Relaxed structures from a DFT study of C2H4 adsorbed on Ir(111) precovered with 3.9 C per nm²

They can include metastable forms and reference structures, such as a clean host or a free molecule. Learned potentials proposed many of the starting structures, and made any amorphous part.

A slab (C6H4Ir96), relaxed in rev-vdW-DF2 with the first 64 atoms held:
106
Lattice="10.9144 0 0 -5.4572 9.4522 0 0 0 27.5" pbc="T T F"
Ir 1.364 0.788 6
Ir 4.093 0.788 6
Ir 6.822 0.788 6
Ir 9.55 0.788 6
Ir 0 3.151 6
Ir 2.729 3.151 6
Ir 5.457 3.151 6
Ir 8.186 3.151 6
Ir -1.364 5.514 6
Ir 1.364 5.514 6
Ir 4.093 5.514 6
Ir 6.822 5.514 6
Ir -2.729 7.877 6
Ir 0 7.877 6
Ir 2.729 7.877 6
Ir 5.457 7.877 6
Ir 0 0 8.228
Ir 2.729 0 8.228
Ir 5.457 0 8.228
Ir 8.186 0 8.228
Ir -1.364 2.363 8.228
Ir 1.364 2.363 8.228
Ir 4.093 2.363 8.228
Ir 6.822 2.363 8.228
Ir -2.729 4.726 8.228
Ir 0 4.726 8.228
Ir 2.729 4.726 8.228
Ir 5.457 4.726 8.228
Ir -4.093 7.089 8.228
Ir -1.364 7.089 8.228
Ir 1.364 7.089 8.228
Ir 4.093 7.089 8.228
Ir 0 1.575 10.456
Ir 2.729 1.575 10.456
Ir 5.457 1.575 10.456
Ir 8.186 1.575 10.456
Ir -1.364 3.938 10.456
Ir 1.364 3.938 10.456
Ir 4.093 3.938 10.456
Ir 6.822 3.938 10.456
Ir -2.729 6.301 10.456
Ir 0 6.301 10.456
Ir 2.729 6.301 10.456
Ir 5.457 6.301 10.456
Ir -4.093 8.665 10.456
Ir -1.364 8.665 10.456
Ir 1.364 8.665 10.456
Ir 4.093 8.665 10.456
Ir 1.364 0.788 12.684
Ir 4.093 0.788 12.684
Ir 6.822 0.788 12.684
Ir 9.55 0.788 12.684
Ir 0 3.151 12.684
Ir 2.729 3.151 12.684
Ir 5.457 3.151 12.684
Ir 8.186 3.151 12.684
Ir -1.364 5.514 12.684
Ir 1.364 5.514 12.684
Ir 4.093 5.514 12.684
Ir 6.822 5.514 12.684
Ir -2.729 7.877 12.684
Ir 0 7.877 12.684
Ir 2.729 7.877 12.684
Ir 5.457 7.877 12.684
Ir 1.377 2.356 14.923
Ir 4.101 2.371 14.896
Ir 6.827 2.358 14.861
Ir 9.545 2.354 14.909
Ir -2.721 4.722 14.91
Ir 0.01 4.729 14.884
Ir 2.728 4.733 14.865
Ir 5.455 4.725 14.906
Ir -4.09 7.09 14.91
Ir -1.37 7.085 14.908
Ir 1.374 7.08 14.904
Ir 4.121 7.079 14.942
Ir -2.73 9.448 14.892
Ir 0.017 9.446 14.91
Ir 2.735 9.449 14.903
Ir 5.457 9.446 14.866
Ir 2.777 1.537 17.066
Ir 8.218 1.544 17.131
Ir -0.003 1.641 17.15
Ir 4.121 3.909 17.117
Ir -1.303 3.969 17.07
Ir 6.84 3.974 17.119
Ir -4.012 8.643 17.12
Ir 5.409 1.567 17.153
Ir 1.314 3.916 17.152
Ir -2.763 6.263 17.204
Ir -0.038 6.27 17.197
Ir 2.757 6.335 17.151
Ir 5.515 6.274 17.175
Ir 1.404 8.632 17.204
Ir 4.044 8.637 17.155
Ir -1.39 8.697 17.207
C 6.831 2.367 18.206
C 2.75 4.718 18.212
C -5.424 9.448 18.181
C -0.008 7.857 18.306
C -3.363 6.257 19.276
C 6.057 6.256 19.258
H -2.912 5.354 19.708
H 5.596 5.353 19.678
H -2.913 7.166 19.694
H 5.601 7.166 19.668

A slab (C6H4Ir96), relaxed in rev-vdW-DF2 with the first 64 atoms held:
106
Lattice="10.9144 0 0 -5.4572 9.4522 0 0 0 27.5" pbc="T T F"
Ir 1.364 0.788 6
Ir 4.093 0.788 6
Ir 6.822 0.788 6
Ir 9.55 0.788 6
Ir 0 3.151 6
Ir 2.729 3.151 6
Ir 5.457 3.151 6
Ir 8.186 3.151 6
Ir -1.364 5.514 6
Ir 1.364 5.514 6
Ir 4.093 5.514 6
Ir 6.822 5.514 6
Ir -2.729 7.877 6
Ir 0 7.877 6
Ir 2.729 7.877 6
Ir 5.457 7.877 6
Ir 0 0 8.228
Ir 2.729 0 8.228
Ir 5.457 0 8.228
Ir 8.186 0 8.228
Ir -1.364 2.363 8.228
Ir 1.364 2.363 8.228
Ir 4.093 2.363 8.228
Ir 6.822 2.363 8.228
Ir -2.729 4.726 8.228
Ir 0 4.726 8.228
Ir 2.729 4.726 8.228
Ir 5.457 4.726 8.228
Ir -4.093 7.089 8.228
Ir -1.364 7.089 8.228
Ir 1.364 7.089 8.228
Ir 4.093 7.089 8.228
Ir 0 1.575 10.456
Ir 2.729 1.575 10.456
Ir 5.457 1.575 10.456
Ir 8.186 1.575 10.456
Ir -1.364 3.938 10.456
Ir 1.364 3.938 10.456
Ir 4.093 3.938 10.456
Ir 6.822 3.938 10.456
Ir -2.729 6.301 10.456
Ir 0 6.301 10.456
Ir 2.729 6.301 10.456
Ir 5.457 6.301 10.456
Ir -4.093 8.665 10.456
Ir -1.364 8.665 10.456
Ir 1.364 8.665 10.456
Ir 4.093 8.665 10.456
Ir 1.364 0.788 12.684
Ir 4.093 0.788 12.684
Ir 6.822 0.788 12.684
Ir 9.55 0.788 12.684
Ir 0 3.151 12.684
Ir 2.729 3.151 12.684
Ir 5.457 3.151 12.684
Ir 8.186 3.151 12.684
Ir -1.364 5.514 12.684
Ir 1.364 5.514 12.684
Ir 4.093 5.514 12.684
Ir 6.822 5.514 12.684
Ir -2.729 7.877 12.684
Ir 0 7.877 12.684
Ir 2.729 7.877 12.684
Ir 5.457 7.877 12.684
Ir -1.35 2.354 14.922
Ir 1.374 2.365 14.9
Ir 4.094 2.352 14.86
Ir 6.82 2.35 14.9
Ir -2.719 4.732 14.898
Ir 0.002 4.73 14.865
Ir 2.727 4.719 14.891
Ir 5.477 4.716 14.92
Ir -4.084 7.095 14.859
Ir -1.364 7.091 14.923
Ir 1.372 7.087 14.922
Ir 4.101 7.097 14.893
Ir -2.697 9.431 14.948
Ir -0.007 9.447 14.932
Ir 5.459 9.445 14.897
Ir 2.726 9.45 14.864
Ir 0.046 1.549 17.07
Ir 2.685 1.55 17.149
Ir 5.495 1.568 17.119
Ir 1.41 3.912 17.126
Ir 6.873 3.909 17.076
Ir 4.101 4.005 17.148
Ir -2.707 6.272 17.112
Ir 0.02 6.336 17.144
Ir 2.778 6.277 17.066
Ir 4.136 8.642 17.13
Ir -4.097 8.719 17.144
Ir 8.191 1.626 17.166
Ir -1.409 3.904 17.162
Ir 5.414 6.27 17.157
Ir 1.333 8.638 17.16
Ir -1.309 8.626 17.451
C 4.109 2.382 18.199
C 0.023 4.704 18.209
C -4.082 7.084 18.21
C 2.751 9.437 18.218
C -0.945 7.895 19.517
C -1.685 9.095 19.553
H -1.448 6.943 19.694
H 4.269 0.574 19.825
H 0.119 7.912 19.759
H -2.756 9.063 19.763

A slab (C6H4Ir96), relaxed in rev-vdW-DF2 with the first 64 atoms held:
106
Lattice="10.9144 0 0 -5.4572 9.4522 0 0 0 27.5" pbc="T T F"
Ir 1.364 0.788 6
Ir 4.093 0.788 6
Ir 6.822 0.788 6
Ir 9.55 0.788 6
Ir 0 3.151 6
Ir 2.729 3.151 6
Ir 5.457 3.151 6
Ir 8.186 3.151 6
Ir -1.364 5.514 6
Ir 1.364 5.514 6
Ir 4.093 5.514 6
Ir 6.822 5.514 6
Ir -2.729 7.877 6
Ir 0 7.877 6
Ir 2.729 7.877 6
Ir 5.457 7.877 6
Ir 0 0 8.228
Ir 2.729 0 8.228
Ir 5.457 0 8.228
Ir 8.186 0 8.228
Ir -1.364 2.363 8.228
Ir 1.364 2.363 8.228
Ir 4.093 2.363 8.228
Ir 6.822 2.363 8.228
Ir -2.729 4.726 8.228
Ir 0 4.726 8.228
Ir 2.729 4.726 8.228
Ir 5.457 4.726 8.228
Ir -4.093 7.089 8.228
Ir -1.364 7.089 8.228
Ir 1.364 7.089 8.228
Ir 4.093 7.089 8.228
Ir 0 1.575 10.456
Ir 2.729 1.575 10.456
Ir 5.457 1.575 10.456
Ir 8.186 1.575 10.456
Ir -1.364 3.938 10.456
Ir 1.364 3.938 10.456
Ir 4.093 3.938 10.456
Ir 6.822 3.938 10.456
Ir -2.729 6.301 10.456
Ir 0 6.301 10.456
Ir 2.729 6.301 10.456
Ir 5.457 6.301 10.456
Ir -4.093 8.665 10.456
Ir -1.364 8.665 10.456
Ir 1.364 8.665 10.456
Ir 4.093 8.665 10.456
Ir 1.364 0.788 12.684
Ir 4.093 0.788 12.684
Ir 6.822 0.788 12.684
Ir 9.55 0.788 12.684
Ir 0 3.151 12.684
Ir 2.729 3.151 12.684
Ir 5.457 3.151 12.684
Ir 8.186 3.151 12.684
Ir -1.364 5.514 12.684
Ir 1.364 5.514 12.684
Ir 4.093 5.514 12.684
Ir 6.822 5.514 12.684
Ir -2.729 7.877 12.684
Ir 0 7.877 12.684
Ir 2.729 7.877 12.684
Ir 5.457 7.877 12.684
Ir 0.003 0.007 14.898
Ir -1.36 2.367 14.866
Ir 1.367 2.361 14.911
Ir 4.094 2.35 14.914
Ir 6.837 2.362 14.884
Ir -2.719 4.726 14.904
Ir 0.02 4.729 14.93
Ir 2.732 4.733 14.869
Ir 5.451 4.746 14.903
Ir -4.073 7.087 14.92
Ir -1.373 7.086 14.917
Ir 1.369 7.076 14.881
Ir 4.091 7.068 14.922
Ir -2.728 9.446 14.859
Ir -0.002 9.437 14.904
Ir 2.747 9.433 14.919
Ir 6.805 3.918 17.047
Ir 0.027 1.548 17.132
Ir 2.748 1.595 17.139
Ir 5.524 1.587 17.085
Ir 1.366 3.895 17.142
Ir 4.189 3.871 17.137
Ir -4.153 8.639 17.136
Ir -1.332 8.642 17.124
Ir 4.133 8.626 17.067
Ir 8.142 1.537 17.157
Ir -1.357 3.988 17.167
Ir -2.737 6.228 17.199
Ir -0.077 6.291 17.17
Ir 5.513 6.306 17.188
Ir 1.361 8.728 17.159
Ir 2.783 6.317 17.252
C -1.356 2.355 18.216
C 2.782 4.582 18.24
C 1.275 7.147 18.247
C -2.732 9.428 18.203
C -3.321 6.186 19.269
C 6.1 6.247 19.26
H -2.909 5.262 19.693
H 5.607 5.356 19.672
H -2.833 7.07 19.699
H 5.685 7.165 19.696

A slab (C6H4Ir96), relaxed in rev-vdW-DF2 with the first 64 atoms held:
106
Lattice="10.9144 0 0 -5.4572 9.4522 0 0 0 27.5" pbc="T T F"
Ir 1.364 0.788 6
Ir 4.093 0.788 6
Ir 6.822 0.788 6
Ir 9.55 0.788 6
Ir 0 3.151 6
Ir 2.729 3.151 6
Ir 5.457 3.151 6
Ir 8.186 3.151 6
Ir -1.364 5.514 6
Ir 1.364 5.514 6
Ir 4.093 5.514 6
Ir 6.822 5.514 6
Ir -2.729 7.877 6
Ir 0 7.877 6
Ir 2.729 7.877 6
Ir 5.457 7.877 6
Ir 0 0 8.228
Ir 2.729 0 8.228
Ir 5.457 0 8.228
Ir 8.186 0 8.228
Ir -1.364 2.363 8.228
Ir 1.364 2.363 8.228
Ir 4.093 2.363 8.228
Ir 6.822 2.363 8.228
Ir -2.729 4.726 8.228
Ir 0 4.726 8.228
Ir 2.729 4.726 8.228
Ir 5.457 4.726 8.228
Ir -4.093 7.089 8.228
Ir -1.364 7.089 8.228
Ir 1.364 7.089 8.228
Ir 4.093 7.089 8.228
Ir 0 1.575 10.456
Ir 2.729 1.575 10.456
Ir 5.457 1.575 10.456
Ir 8.186 1.575 10.456
Ir -1.364 3.938 10.456
Ir 1.364 3.938 10.456
Ir 4.093 3.938 10.456
Ir 6.822 3.938 10.456
Ir -2.729 6.301 10.456
Ir 0 6.301 10.456
Ir 2.729 6.301 10.456
Ir 5.457 6.301 10.456
Ir -4.093 8.665 10.456
Ir -1.364 8.665 10.456
Ir 1.364 8.665 10.456
Ir 4.093 8.665 10.456
Ir 1.364 0.788 12.684
Ir 4.093 0.788 12.684
Ir 6.822 0.788 12.684
Ir 9.55 0.788 12.684
Ir 0 3.151 12.684
Ir 2.729 3.151 12.684
Ir 5.457 3.151 12.684
Ir 8.186 3.151 12.684
Ir -1.364 5.514 12.684
Ir 1.364 5.514 12.684
Ir 4.093 5.514 12.684
Ir 6.822 5.514 12.684
Ir -2.729 7.877 12.684
Ir 0 7.877 12.684
Ir 2.729 7.877 12.684
Ir 5.457 7.877 12.684
Ir 2.738 0.006 14.898
Ir 5.459 0.004 14.865
Ir -1.357 2.371 14.893
Ir 1.373 2.369 14.859
Ir 4.093 2.365 14.923
Ir 6.83 2.361 14.922
Ir 0.002 4.719 14.897
Ir 2.76 4.705 14.948
Ir 5.45 4.721 14.932
Ir 8.183 4.724 14.864
Ir -1.35 7.08 14.922
Ir 1.374 7.091 14.899
Ir 4.094 7.078 14.86
Ir 6.82 7.076 14.9
Ir -5.438 9.442 14.92
Ir 2.727 9.445 14.891
Ir 2.75 1.546 17.113
Ir 5.477 1.61 17.144
Ir 8.236 1.551 17.066
Ir -1.321 3.915 17.13
Ir 1.36 3.993 17.144
Ir 0.046 6.275 17.07
Ir 2.685 6.276 17.149
Ir 5.495 6.294 17.12
Ir -4.041 8.636 17.076
Ir 1.41 8.638 17.125
Ir 4.1 8.731 17.147
Ir -0.043 1.544 17.156
Ir 6.79 3.911 17.159
Ir -2.723 6.353 17.166
Ir -1.409 8.63 17.162
Ir 4.148 3.9 17.45
C 1.375 2.357 18.21
C -2.706 4.711 18.218
C 4.109 7.108 18.199
C 0.023 9.43 18.208
C 4.524 3.177 19.516
C 3.762 4.363 19.553
H 4.037 2.216 19.693
H 5.587 3.211 19.759
H 2.692 4.312 19.762
H 4.243 5.303 19.826

A slab (C6H4Ir96), relaxed in rev-vdW-DF2 with the first 64 atoms held:
106
Lattice="10.9144 0 0 -5.4572 9.4522 0 0 0 27.5" pbc="T T F"
Ir 1.364 0.788 6
Ir 4.093 0.788 6
Ir 6.822 0.788 6
Ir 9.55 0.788 6
Ir 0 3.151 6
Ir 2.729 3.151 6
Ir 5.457 3.151 6
Ir 8.186 3.151 6
Ir -1.364 5.514 6
Ir 1.364 5.514 6
Ir 4.093 5.514 6
Ir 6.822 5.514 6
Ir -2.729 7.877 6
Ir 0 7.877 6
Ir 2.729 7.877 6
Ir 5.457 7.877 6
Ir 0 0 8.228
Ir 2.729 0 8.228
Ir 5.457 0 8.228
Ir 8.186 0 8.228
Ir -1.364 2.363 8.228
Ir 1.364 2.363 8.228
Ir 4.093 2.363 8.228
Ir 6.822 2.363 8.228
Ir -2.729 4.726 8.228
Ir 0 4.726 8.228
Ir 2.729 4.726 8.228
Ir 5.457 4.726 8.228
Ir -4.093 7.089 8.228
Ir -1.364 7.089 8.228
Ir 1.364 7.089 8.228
Ir 4.093 7.089 8.228
Ir 0 1.575 10.456
Ir 2.729 1.575 10.456
Ir 5.457 1.575 10.456
Ir 8.186 1.575 10.456
Ir -1.364 3.938 10.456
Ir 1.364 3.938 10.456
Ir 4.093 3.938 10.456
Ir 6.822 3.938 10.456
Ir -2.729 6.301 10.456
Ir 0 6.301 10.456
Ir 2.729 6.301 10.456
Ir 5.457 6.301 10.456
Ir -4.093 8.665 10.456
Ir -1.364 8.665 10.456
Ir 1.364 8.665 10.456
Ir 4.093 8.665 10.456
Ir 1.364 0.788 12.684
Ir 4.093 0.788 12.684
Ir 6.822 0.788 12.684
Ir 9.55 0.788 12.684
Ir 0 3.151 12.684
Ir 2.729 3.151 12.684
Ir 5.457 3.151 12.684
Ir 8.186 3.151 12.684
Ir -1.364 5.514 12.684
Ir 1.364 5.514 12.684
Ir 4.093 5.514 12.684
Ir 6.822 5.514 12.684
Ir -2.729 7.877 12.684
Ir 0 7.877 12.684
Ir 2.729 7.877 12.684
Ir 5.457 7.877 12.684
Ir 5.471 0.002 14.917
Ir -1.36 2.357 14.909
Ir 1.371 2.374 14.922
Ir 4.089 2.354 14.9
Ir 6.827 2.363 14.894
Ir 0.011 4.728 14.88
Ir 2.726 4.722 14.868
Ir 5.458 4.732 14.922
Ir 8.186 4.716 14.897
Ir -4.087 7.089 14.897
Ir -1.36 7.089 14.902
Ir 1.386 7.072 14.926
Ir 4.104 7.077 14.918
Ir -2.723 9.45 14.868
Ir 2.733 9.446 14.879
Ir 5.455 9.448 14.908
Ir -2.721 6.297 17.036
Ir 0.004 1.575 17.058
Ir 2.743 1.601 17.136
Ir 5.477 1.609 17.061
Ir -1.432 3.908 17.15
Ir 4.172 3.882 17.128
Ir 2.777 6.33 17.138
Ir 8.176 1.646 17.164
Ir 1.361 3.898 17.243
Ir 6.832 3.946 17.225
Ir 5.538 6.315 17.195
Ir -0.017 6.363 17.158
Ir -4.128 8.635 17.153
Ir -1.297 8.644 17.163
Ir 1.339 8.636 17.173
Ir 4.167 8.618 17.166
C 8.226 0.013 18.206
C 2.863 4.756 18.231
C -2.72 9.444 18.219
C -0.127 4.774 18.252
C 6.587 4.513 19.286
C 5.901 5.841 19.266
H 5.988 3.705 19.726
H 7.598 4.53 19.713
H 4.893 5.836 19.702
H 6.503 6.662 19.676

A slab (C4Ir96), relaxed in rev-vdW-DF2 with the first 64 atoms held:
100
Lattice="10.9144 0 0 -5.4572 9.4522 0 0 0 27.5" pbc="T T F"
Ir 1.364 0.788 6
Ir 4.093 0.788 6
Ir 6.822 0.788 6
Ir 9.55 0.788 6
Ir 0 3.151 6
Ir 2.729 3.151 6
Ir 5.457 3.151 6
Ir 8.186 3.151 6
Ir -1.364 5.514 6
Ir 1.364 5.514 6
Ir 4.093 5.514 6
Ir 6.822 5.514 6
Ir -2.729 7.877 6
Ir 0 7.877 6
Ir 2.729 7.877 6
Ir 5.457 7.877 6
Ir 0 0 8.228
Ir 2.729 0 8.228
Ir 5.457 0 8.228
Ir 8.186 0 8.228
Ir -1.364 2.363 8.228
Ir 1.364 2.363 8.228
Ir 4.093 2.363 8.228
Ir 6.822 2.363 8.228
Ir -2.729 4.726 8.228
Ir 0 4.726 8.228
Ir 2.729 4.726 8.228
Ir 5.457 4.726 8.228
Ir -4.093 7.089 8.228
Ir -1.364 7.089 8.228
Ir 1.364 7.089 8.228
Ir 4.093 7.089 8.228
Ir 0 1.575 10.456
Ir 2.729 1.575 10.456
Ir 5.457 1.575 10.456
Ir 8.186 1.575 10.456
Ir -1.364 3.938 10.456
Ir 1.364 3.938 10.456
Ir 4.093 3.938 10.456
Ir 6.822 3.938 10.456
Ir -2.729 6.301 10.456
Ir 0 6.301 10.456
Ir 2.729 6.301 10.456
Ir 5.457 6.301 10.456
Ir -4.093 8.665 10.456
Ir -1.364 8.665 10.456
Ir 1.364 8.665 10.456
Ir 4.093 8.665 10.456
Ir 1.364 0.788 12.684
Ir 4.093 0.788 12.684
Ir 6.822 0.788 12.684
Ir 9.55 0.788 12.684
Ir 0 3.151 12.684
Ir 2.729 3.151 12.684
Ir 5.457 3.151 12.684
Ir 8.186 3.151 12.684
Ir -1.364 5.514 12.684
Ir 1.364 5.514 12.684
Ir 4.093 5.514 12.684
Ir 6.822 5.514 12.684
Ir -2.729 7.877 12.684
Ir 0 7.877 12.684
Ir 2.729 7.877 12.684
Ir 5.457 7.877 12.684
Ir -0.001 0.001 14.87
Ir 8.191 0.003 14.905
Ir 9.547 2.349 14.911
Ir 1.375 2.354 14.925
Ir 4.097 2.37 14.899
Ir 6.825 2.353 14.863
Ir 0.015 4.724 14.888
Ir 2.724 4.728 14.869
Ir 5.451 4.714 14.898
Ir 8.195 4.707 14.909
Ir -4.09 7.098 14.892
Ir -1.353 7.09 14.888
Ir 1.372 7.082 14.899
Ir 4.106 7.089 14.92
Ir -2.727 9.451 14.9
Ir 0.018 9.45 14.914
Ir 2.771 1.539 17.069
Ir 8.213 1.551 17.135
Ir 4.129 3.916 17.129
Ir -1.312 3.97 17.076
Ir -2.755 6.275 17.082
Ir 5.509 6.287 17.064
Ir -0.001 1.634 17.158
Ir 5.41 1.573 17.152
Ir 1.309 3.917 17.158
Ir 6.837 4.01 17.163
Ir -0.048 6.269 17.199
Ir 2.761 6.335 17.15
Ir -4.011 8.617 17.15
Ir 1.405 8.634 17.206
Ir 4.045 8.633 17.165
Ir -1.398 8.697 17.23
C 6.828 2.372 18.208
C 2.746 4.718 18.212
C -5.427 9.44 18.191
C -0.003 7.856 18.304
